Relaxed structures: AlAs/AlAs0.875Sb0.125 on GaAs(001)

Each layer is strained to the substrate's lattice, and an alloy is one quasirandom cell.

A superlattice of the two layers (Al48As45Sb3), relaxed in r2SCAN:
96
Lattice="7.9917 0 0 0 7.9917 0 0 0 34.4384" pbc="T T T"
Al 3.967 0.001 0.724
Al 0.001 4.009 0.704
Al 3.993 3.999 0.685
Al 0.026 7.98 0.744
As 2.002 4.002 2.124
As 5.988 4.001 2.116
As 5.987 7.988 2.123
As 2.002 7.988 2.174
Al 5.992 2 3.541
Al 5.989 5.993 3.548
Al 1.999 2.011 3.559
Al 2.002 5.983 3.568
As 4 2.002 4.973
As 7.986 2.002 4.97
As 4 5.99 4.982
As 7.987 5.991 4.973
Al 3.996 0.002 6.394
Al 7.99 0.001 6.39
Al 3.998 3.994 6.398
Al 7.989 3.996 6.394
As 1.996 0.001 7.814
As 5.994 0.001 7.814
As 1.996 3.995 7.814
As 5.994 3.995 7.814
Al 1.997 1.999 9.237
Al 5.994 2.001 9.233
Al 1.998 5.993 9.236
Al 5.993 5.991 9.232
As 3.999 2.003 10.654
As 7.988 2.002 10.656
As 3.999 5.989 10.654
As 7.988 5.989 10.654
Al 4.007 0.001 12.065
Al 7.98 -0.001 12.065
Al 3.997 3.995 12.084
Al 7.99 3.996 12.084
As 1.997 0.001 13.454
As 5.994 0 13.505
As 1.997 3.995 13.506
As 5.994 3.995 13.513
Al 1.997 1.97 14.896
Al 5.995 1.996 14.936
Al 1.997 6.022 14.893
Al 5.995 5.995 14.933
As 0.021 1.972 16.34
As 3.976 1.971 16.336
As 0.021 6.02 16.336
As 3.975 6.019 16.33
Al 0.1 3.998 17.712
Al 3.894 3.999 17.704
Al 0.007 7.989 17.808
Al 3.99 7.987 17.801
As 2.002 4 19.238
Sb 5.989 4.001 19.227
As 2.003 7.986 19.239
As 5.99 7.986 19.233
Al 5.983 1.903 20.744
Al 2.01 1.993 20.66
Al 2 5.997 20.679
Al 5.993 6.088 20.765
As 0.021 1.983 22.095
As 3.976 1.983 22.143
As 0.021 6.007 22.144
As 3.976 6.008 22.152
Al 0.015 0.025 23.545
Al 0.002 3.969 23.526
Al 3.982 0.002 23.583
Al 3.997 3.993 23.564
As 1.979 0.024 24.976
As 6.013 0.023 24.976
As 1.981 3.971 24.976
As 6.015 3.971 24.975
Al 1.906 6.007 26.342
Al 1.992 1.982 26.433
Al 6.095 5.992 26.361
Al 6.001 1.997 26.451
As 0.014 1.98 27.876
As 3.982 1.969 27.87
As 0.018 6.017 27.876
Sb 3.988 6.008 27.882
Al 0.09 3.996 29.262
Al 0.005 0.008 29.35
Al 3.996 0.096 29.445
Al 3.889 3.885 29.359
As 1.975 0.021 30.828
As 6.02 0.025 30.831
As 1.963 3.977 30.836
Sb 6.013 3.983 30.835
Al 1.995 6.002 32.245
Al 1.969 1.992 32.283
Al 5.993 6.098 32.338
Al 6.02 1.905 32.379
As 3.97 1.981 33.72
As 0.023 6.015 33.72
As 3.969 6.016 33.714
As 0.026 1.979 33.773
